Relaxed structures: GaTaO4

In GaTaO4, one Ta atom in 8 was replaced by Cr, La or Lu. All runs used one cell of 48 atoms, in which the atoms and the lattice relaxed.

Cr substituting for Ta in GaTaO4 (P2/c), 1 in 8, spin-polarized, relaxed in HSE06:
{"group": "C2", "cell": {"a": 13.474, "b": 11.116, "c": 9.156, "beta": 132.76}, "sites": [["Cr", "2a", 0, 0.7131, 0], ["Ga", "4c", 0.0022, 0.4562, 0.753], ["Ga", "4c", 0.004, 0.9618, 0.7485], ["Ga", "4c", 0.2466, 0.7931, 0.001], ["Ga", "4c", 0.25, 0.2942, 0.4998], ["O", "4c", 0.0772, 0.801, 0.2009], ["O", "4c", 0.081, 0.5672, 0.1946], ["O", "4c", 0.0826, 0.8186, 0.7206], ["O", "4c", 0.0845, 0.0661, 0.1985], ["O", "4c", 0.0848, 0.3183, 0.2199], ["O", "4c", 0.085, 0.5687, 0.6984], ["O", "4c", 0.0858, 0.3192, 0.7213], ["O", "4c", 0.0881, 0.0705, 0.6992], ["O", "4c", 0.1614, 0.684, 0.0534], ["O", "4c", 0.1632, 0.9341, 0.0273], ["O", "4c", 0.1642, 0.9324, 0.5233], ["O", "4c", 0.1644, 0.1828, 0.5482], ["O", "4c", 0.1651, 0.1826, 0.0509], ["O", "4c", 0.1651, 0.6828, 0.5511], ["O", "4c", 0.1664, 0.4309, 0.5316], ["O", "4c", 0.1679, 0.4319, 0.0324], ["Ta", "2a", 0, 0.2145, 0], ["Ta", "2b", 0, 0.2151, 0.5], ["Ta", "2b", 0, 0.7152, 0.5], ["Ta", "4c", 0.2431, 0.5386, 0.2464], ["Ta", "4c", 0.2499, 0.036, 0.2495]]}

Cr substituting for Ta in GaTaO4 (P2/c), 1 in 8, spin-polarized, relaxed in PBEsol:
{"group": "C2", "cell": {"a": 13.466, "b": 11.118, "c": 9.153, "beta": 132.66}, "sites": [["Cr", "2a", 0, 0.7122, 0], ["Ga", "4c", 0.0017, 0.4562, 0.7526], ["Ga", "4c", 0.0033, 0.9592, 0.75], ["Ga", "4c", 0.2474, 0.7934, 0.0019], ["Ga", "4c", 0.2491, 0.7945, 0.4981], ["O", "4c", 0.0771, 0.804, 0.2027], ["O", "4c", 0.0808, 0.5686, 0.1945], ["O", "4c", 0.0835, 0.8186, 0.721], ["O", "4c", 0.0843, 0.0668, 0.1989], ["O", "4c", 0.0848, 0.5692, 0.6989], ["O", "4c", 0.0853, 0.3192, 0.7203], ["O", "4c", 0.0855, 0.3188, 0.2204], ["O", "4c", 0.0878, 0.07, 0.7003], ["O", "4c", 0.1611, 0.6839, 0.0527], ["O", "4c", 0.1638, 0.9333, 0.0288], ["O", "4c", 0.1643, 0.9322, 0.5243], ["O", "4c", 0.1651, 0.1823, 0.5491], ["O", "4c", 0.1651, 0.6825, 0.5502], ["O", "4c", 0.1652, 0.1823, 0.0503], ["O", "4c", 0.166, 0.431, 0.5311], ["O", "4c", 0.1672, 0.4313, 0.0316], ["Ta", "2a", 0, 0.2144, 0], ["Ta", "2b", 0, 0.2139, 0.5], ["Ta", "2b", 0, 0.7147, 0.5], ["Ta", "4c", 0.2439, 0.5383, 0.2467], ["Ta", "4c", 0.25, 0.0367, 0.2497]]}

Cr substituting for Ta in GaTaO4 (P2/c), 1 in 8, spin-polarized, relaxed in r2SCAN:
{"group": "C2", "cell": {"a": 13.461, "b": 11.117, "c": 9.149, "beta": 132.64}, "sites": [["Cr", "2a", 0, 0.713, 0], ["Ga", "4c", 0.0017, 0.4562, 0.7524], ["Ga", "4c", 0.0034, 0.9596, 0.7497], ["Ga", "4c", 0.2474, 0.7934, 0.0016], ["Ga", "4c", 0.2493, 0.7944, 0.4986], ["O", "4c", 0.0777, 0.8041, 0.2032], ["O", "4c", 0.081, 0.568, 0.195], ["O", "4c", 0.0835, 0.8187, 0.7211], ["O", "4c", 0.0843, 0.0662, 0.1989], ["O", "4c", 0.0848, 0.5687, 0.699], ["O", "4c", 0.0854, 0.3187, 0.2205], ["O", "4c", 0.0856, 0.3192, 0.7208], ["O", "4c", 0.0877, 0.0698, 0.7001], ["O", "4c", 0.1615, 0.6843, 0.0527], ["O", "4c", 0.1638, 0.9334, 0.0282], ["O", "4c", 0.1642, 0.932, 0.5239], ["O", "4c", 0.165, 0.1827, 0.5487], ["O", "4c", 0.1652, 0.6828, 0.5503], ["O", "4c", 0.1653, 0.1827, 0.0504], ["O", "4c", 0.166, 0.4309, 0.531], ["O", "4c", 0.167, 0.4315, 0.0314], ["Ta", "2a", 0, 0.2149, 0], ["Ta", "2b", 0, 0.2146, 0.5], ["Ta", "2b", 0, 0.7152, 0.5], ["Ta", "4c", 0.2438, 0.538, 0.2468], ["Ta", "4c", 0.2499, 0.036, 0.2496]]}

La substituting for Ta in GaTaO4 (P2/c), 1 in 8, spin-polarized, relaxed in HSE06:
{"group": "C2", "cell": {"a": 13.579, "b": 11.206, "c": 9.297, "beta": 132.29}, "sites": [["Ga", "4c", 0.0055, 0.4567, 0.7542], ["Ga", "4c", 0.0105, 0.9553, 0.2746], ["Ga", "4c", 0.2367, 0.2884, 0.4712], ["Ga", "4c", 0.2491, 0.2921, 0.0075], ["La", "2a", 0, 0.7501, 0], ["O", "4c", 0.0705, 0.0651, 0.6711], ["O", "4c", 0.078, 0.8112, 0.7184], ["O", "4c", 0.0784, 0.3168, 0.2116], ["O", "4c", 0.0852, 0.5636, 0.2035], ["O", "4c", 0.0863, 0.0687, 0.2033], ["O", "4c", 0.0864, 0.3186, 0.7237], ["O", "4c", 0.0896, 0.5659, 0.7008], ["O", "4c", 0.1201, 0.8402, 0.2763], ["O", "4c", 0.1533, 0.9274, 0.0209], ["O", "4c", 0.1548, 0.4362, 0.52], ["O", "4c", 0.162, 0.1844, 0.5477], ["O", "4c", 0.1638, 0.1767, 0.0538], ["O", "4c", 0.1677, 0.6792, 0.559], ["O", "4c", 0.1686, 0.9339, 0.5484], ["O", "4c", 0.1691, 0.4302, 0.0313], ["O", "4c", 0.1912, 0.6745, 0.0666], ["Ta", "2a", 0, 0.2092, 0], ["Ta", "2b", 0, 0.2232, 0.5], ["Ta", "2b", 0, 0.7086, 0.5], ["Ta", "4c", 0.2365, 0.542, 0.2374], ["Ta", "4c", 0.2474, 0.0273, 0.25]]}

La substituting for Ta in GaTaO4 (P2/c), 1 in 8, spin-polarized, relaxed in PBEsol:
{"group": "C2", "cell": {"a": 13.442, "b": 11.121, "c": 9.289, "beta": 131.74}, "sites": [["Ga", "4c", 0.0079, 0.9563, 0.2733], ["Ga", "4c", 0.0113, 0.4576, 0.76], ["Ga", "4c", 0.2386, 0.2919, 0.4746], ["Ga", "4c", 0.2489, 0.789, 0.9879], ["La", "2a", 0, 0.7512, 0], ["O", "4c", 0.0729, 0.8071, 0.7177], ["O", "4c", 0.0762, 0.0679, 0.6809], ["O", "4c", 0.0795, 0.3213, 0.2133], ["O", "4c", 0.0813, 0.0759, 0.204], ["O", "4c", 0.084, 0.567, 0.2047], ["O", "4c", 0.0906, 0.315, 0.7288], ["O", "4c", 0.0954, 0.5635, 0.703], ["O", "4c", 0.1337, 0.8596, 0.2736], ["O", "4c", 0.1434, 0.4346, 0.5098], ["O", "4c", 0.1514, 0.926, 0.0167], ["O", "4c", 0.1641, 0.1825, 0.5492], ["O", "4c", 0.1656, 0.1734, 0.0597], ["O", "4c", 0.1661, 0.9304, 0.5486], ["O", "4c", 0.1691, 0.6766, 0.5557], ["O", "4c", 0.1699, 0.4272, 0.0346], ["O", "4c", 0.1869, 0.6723, 0.0609], ["Ta", "2a", 0, 0.215, 0], ["Ta", "2b", 0, 0.2221, 0.5], ["Ta", "2b", 0, 0.7014, 0.5], ["Ta", "4c", 0.2379, 0.5411, 0.2397], ["Ta", "4c", 0.2383, 0.019, 0.2509]]}

La substituting for Ta in GaTaO4 (P2/c), 1 in 8, spin-polarized, relaxed in r2SCAN:
{"group": "C2", "cell": {"a": 13.523, "b": 11.194, "c": 9.296, "beta": 132.05}, "sites": [["Ga", "4c", 0.0072, 0.4567, 0.7555], ["Ga", "4c", 0.0097, 0.9555, 0.2739], ["Ga", "4c", 0.2378, 0.2894, 0.4731], ["Ga", "4c", 0.2494, 0.2913, 0.0085], ["La", "2a", 0, 0.75, 0], ["O", "4c", 0.0739, 0.0664, 0.6788], ["O", "4c", 0.0768, 0.81, 0.7189], ["O", "4c", 0.0794, 0.3183, 0.2131], ["O", "4c", 0.0847, 0.0712, 0.2037], ["O", "4c", 0.0849, 0.564, 0.2044], ["O", "4c", 0.0875, 0.3177, 0.7246], ["O", "4c", 0.0913, 0.5651, 0.7017], ["O", "4c", 0.1249, 0.8472, 0.2761], ["O", "4c", 0.1513, 0.436, 0.5161], ["O", "4c", 0.1532, 0.9266, 0.0199], ["O", "4c", 0.1631, 0.1837, 0.5485], ["O", "4c", 0.1645, 0.176, 0.0551], ["O", "4c", 0.1665, 0.9329, 0.5492], ["O", "4c", 0.1681, 0.6787, 0.5574], ["O", "4c", 0.1685, 0.4287, 0.0313], ["O", "4c", 0.1902, 0.6736, 0.0641], ["Ta", "2a", 0, 0.2118, 0], ["Ta", "2b", 0, 0.2222, 0.5], ["Ta", "2b", 0, 0.7069, 0.5], ["Ta", "4c", 0.2372, 0.541, 0.2375], ["Ta", "4c", 0.2445, 0.0244, 0.2501]]}

Lu substituting for Ta in GaTaO4 (P2/c), 1 in 8, spin-polarized, relaxed in HSE06:
{"group": "C2", "cell": {"a": 13.429, "b": 11.193, "c": 9.23, "beta": 131.63}, "sites": [["Ga", "4c", 0.0008, 0.4544, 0.7505], ["Ga", "4c", 0.0075, 0.9638, 0.2701], ["Ga", "4c", 0.2408, 0.295, 0.4784], ["Ga", "4c", 0.248, 0.2941, 0.9954], ["Lu", "2a", 0, 0.717, 0], ["O", "4c", 0.0734, 0.8125, 0.7209], ["O", "4c", 0.0804, 0.3167, 0.2136], ["O", "4c", 0.081, 0.0705, 0.6938], ["O", "4c", 0.0821, 0.3202, 0.7163], ["O", "4c", 0.0836, 0.5671, 0.6953], ["O", "4c", 0.0851, 0.0683, 0.1999], ["O", "4c", 0.0873, 0.5619, 0.2046], ["O", "4c", 0.0935, 0.8258, 0.2549], ["O", "4c", 0.1588, 0.9274, 0.0322], ["O", "4c", 0.1649, 0.1847, 0.5491], ["O", "4c", 0.1654, 0.1796, 0.0529], ["O", "4c", 0.1665, 0.9338, 0.5446], ["O", "4c", 0.1683, 0.6827, 0.5606], ["O", "4c", 0.1694, 0.4334, 0.5323], ["O", "4c", 0.1697, 0.43, 0.0294], ["O", "4c", 0.1808, 0.6784, 0.0614], ["Ta", "2a", 0, 0.2113, 0], ["Ta", "2b", 0, 0.2153, 0.5], ["Ta", "2b", 0, 0.7109, 0.5], ["Ta", "4c", 0.2442, 0.54, 0.2388], ["Ta", "4c", 0.2489, 0.0325, 0.2474]]}

Lu substituting for Ta in GaTaO4 (P2/c), 1 in 8, spin-polarized, relaxed in PBEsol:
{"group": "C2", "cell": {"a": 13.469, "b": 11.188, "c": 9.244, "beta": 132.12}, "sites": [["Ga", "4c", 0.0019, 0.4554, 0.7507], ["Ga", "4c", 0.0055, 0.9567, 0.263], ["Ga", "4c", 0.2461, 0.2944, 0.489], ["Ga", "4c", 0.2484, 0.2933, 0.0003], ["Lu", "2a", 0, 0.7264, 0], ["O", "4c", 0.0806, 0.0683, 0.6935], ["O", "4c", 0.082, 0.8137, 0.7202], ["O", "4c", 0.0833, 0.3176, 0.2179], ["O", "4c", 0.0839, 0.318, 0.7188], ["O", "4c", 0.0846, 0.0711, 0.2006], ["O", "4c", 0.0853, 0.5644, 0.2028], ["O", "4c", 0.0869, 0.5667, 0.6989], ["O", "4c", 0.0998, 0.8319, 0.2497], ["O", "4c", 0.1592, 0.9279, 0.0271], ["O", "4c", 0.1626, 0.4345, 0.5256], ["O", "4c", 0.165, 0.1785, 0.0527], ["O", "4c", 0.1653, 0.9333, 0.5435], ["O", "4c", 0.1654, 0.1824, 0.5511], ["O", "4c", 0.1665, 0.4299, 0.0282], ["O", "4c", 0.1672, 0.6802, 0.5563], ["O", "4c", 0.1789, 0.6781, 0.0577], ["Ta", "2a", 0, 0.2138, 0], ["Ta", "2b", 0, 0.2143, 0.5], ["Ta", "2b", 0, 0.7107, 0.5], ["Ta", "4c", 0.2417, 0.54, 0.2397], ["Ta", "4c", 0.2463, 0.0312, 0.248]]}

Lu substituting for Ta in GaTaO4 (P2/c), 1 in 8, spin-polarized, relaxed in r2SCAN:
{"group": "C2", "cell": {"a": 13.413, "b": 11.19, "c": 9.229, "beta": 131.64}, "sites": [["Ga", "4c", 0.0007, 0.4543, 0.7506], ["Ga", "4c", 0.0073, 0.9624, 0.2688], ["Ga", "4c", 0.2429, 0.2953, 0.4823], ["Ga", "4c", 0.2474, 0.2938, 0.9951], ["Lu", "2a", 0, 0.7207, 0], ["O", "4c", 0.0761, 0.8131, 0.7213], ["O", "4c", 0.0811, 0.07, 0.695], ["O", "4c", 0.0816, 0.3172, 0.2152], ["O", "4c", 0.0825, 0.3202, 0.7165], ["O", "4c", 0.084, 0.5669, 0.6963], ["O", "4c", 0.0848, 0.069, 0.2003], ["O", "4c", 0.0863, 0.5629, 0.2041], ["O", "4c", 0.0938, 0.8266, 0.2534], ["O", "4c", 0.1579, 0.9267, 0.0307], ["O", "4c", 0.1655, 0.1843, 0.5495], ["O", "4c", 0.1656, 0.1794, 0.0525], ["O", "4c", 0.1661, 0.9332, 0.5449], ["O", "4c", 0.1682, 0.4336, 0.531], ["O", "4c", 0.1682, 0.6822, 0.5596], ["O", "4c", 0.1687, 0.4297, 0.0286], ["O", "4c", 0.1797, 0.6786, 0.0595], ["Ta", "2a", 0, 0.2127, 0], ["Ta", "2b", 0, 0.2144, 0.5], ["Ta", "2b", 0, 0.7096, 0.5], ["Ta", "4c", 0.2434, 0.5402, 0.2383], ["Ta", "4c", 0.2477, 0.0319, 0.2467]]}
